Relaxed structures: GaAs/GaAs0.3125P0.6875 on GaAs(001)

Each layer is strained to the substrate's lattice, and an alloy is one quasirandom cell.

A superlattice of the two layers (As33Ga48P15), relaxed in r2SCAN:
96
Lattice="7.9917 0 0 0 7.9917 0 0 0 33.0479" pbc="T T T"
Ga 0 0.005 0.721
Ga 3.996 0.046 0.685
Ga 4.006 3.953 0.705
Ga 7.982 3.992 0.744
As 2.007 0.011 2.116
As 5.985 0.011 2.117
As 2.008 3.987 2.122
As 5.984 3.987 2.141
Ga 1.999 1.998 3.54
Ga 5.993 1.994 3.545
Ga 2.008 5.995 3.52
Ga 5.983 5.999 3.527
As 0.001 1.996 4.947
As 0.001 5.996 4.927
As 3.994 5.996 4.945
As 3.994 1.996 4.951
Ga 0 4 6.347
Ga 3.995 3.997 6.354
Ga 0.001 7.988 6.35
Ga 3.995 7.991 6.357
As 1.996 3.997 7.761
As 5.995 3.997 7.761
As 1.996 7.99 7.761
As 5.995 7.99 7.761
Ga 1.997 1.997 9.168
Ga 5.995 1.998 9.169
Ga 1.998 5.995 9.17
Ga 5.994 5.994 9.171
As 0.001 1.996 10.577
As 3.995 1.996 10.578
As 0.001 5.995 10.578
As 3.995 5.995 10.578
Ga 0 0 11.988
Ga 0.003 3.996 11.981
Ga 3.993 3.997 11.984
Ga 3.996 7.99 11.99
As 1.996 3.997 13.397
As 5.996 3.997 13.379
As 1.996 7.99 13.4
As 5.996 7.99 13.4
Ga 1.997 1.999 14.805
Ga 5.995 2.009 14.793
Ga 1.993 5.992 14.811
Ga 5.999 5.982 14.799
As 4.003 2.008 16.201
As 7.985 2.008 16.206
As 4.003 5.982 16.203
As 7.985 5.983 16.226
Ga 4.039 -0.001 17.587
Ga 7.947 0.01 17.607
Ga 3.998 3.995 17.629
Ga 7.989 3.984 17.649
P 5.983 0.007 18.939
As 2.007 0.007 18.955
P 2.008 3.986 18.957
P 5.984 3.987 18.956
Ga 5.989 6 20.243
Ga 2.047 2.042 20.328
Ga 5.948 1.99 20.279
Ga 2.002 5.946 20.293
P 4.013 1.997 21.669
As 7.978 1.997 21.661
As 4.012 5.995 21.671
As 7.976 5.995 21.665
Ga 4 0.045 23.044
Ga 4.05 3.95 23.018
Ga 7.99 0.004 23.075
Ga 7.937 3.992 23.053
P 2.004 0.008 24.377
P 5.989 0.008 24.378
As 2.005 3.988 24.379
P 5.987 3.988 24.385
Ga 1.997 1.952 25.741
Ga 5.994 2 25.697
Ga 2.004 6.04 25.727
Ga 5.987 5.992 25.686
P 4.01 1.995 27.021
P 7.977 1.994 27.023
P 4.01 5.997 27.018
P 7.977 5.998 27.021
Ga 7.938 0.006 28.329
Ga 3.999 3.997 28.331
Ga 7.989 3.989 28.341
Ga 4.049 7.991 28.316
As 2.005 0.007 29.664
P 5.985 0.007 29.679
P 2.006 3.988 29.652
P 5.986 3.99 29.655
Ga 2.046 2.047 31.03
Ga 5.947 2.006 30.997
Ga 2 5.944 30.992
Ga 5.991 5.987 30.961
P 4.004 2.011 32.377
As 7.985 2.01 32.375
As 4.003 5.984 32.381
As 7.984 5.983 32.381
